Relaxed crystal structures

SrSmCoO4 (I4mm), relaxed in HSE06:
{"group": "I4mm", "cell": {"a": 3.742, "c": 12.048}, "sites": [["Sr", "2a", 0, 0, 0], ["Sm", "2a", 0, 0, 0.2797], ["Co", "2a", 0, 0, 0.6392], ["O", "2a", 0, 0, 0.4736], ["O", "2a", 0, 0, 0.8006], ["O", "4b", 0, 0.5, 0.1519]]}

SrSmFeO4 (I4mm), relaxed in HSE06:
{"group": "I4mm", "cell": {"a": 3.833, "c": 12.367}, "sites": [["Sr", "2a", 0, 0, 0], ["Sm", "2a", 0, 0, 0.2835], ["Fe", "2a", 0, 0, 0.6397], ["O", "2a", 0, 0, 0.4703], ["O", "2a", 0, 0, 0.8113], ["O", "4b", 0, 0.5, 0.1544]]}

SrPrVO4 (I4mm), relaxed in HSE06:
{"group": "I4mm", "cell": {"a": 3.843, "c": 12.602}, "sites": [["Sr", "2a", 0, 0, 0], ["Pr", "2a", 0, 0, 0.287], ["V", "2a", 0, 0, 0.6427], ["O", "2a", 0, 0, 0.4713], ["O", "2a", 0, 0, 0.8096], ["O", "4b", 0, 0.5, 0.1505]]}

BaLaFeO4 (I4mm), relaxed in HSE06:
{"group": "I4mm", "cell": {"a": 3.921, "c": 13.245}, "sites": [["Ba", "2a", 0, 0, 0], ["La", "2a", 0, 0, 0.2851], ["Fe", "2a", 0, 0, 0.6561], ["O", "2a", 0, 0, 0.4566], ["O", "2a", 0, 0, 0.8044], ["O", "4b", 0, 0.5, 0.1541]]}
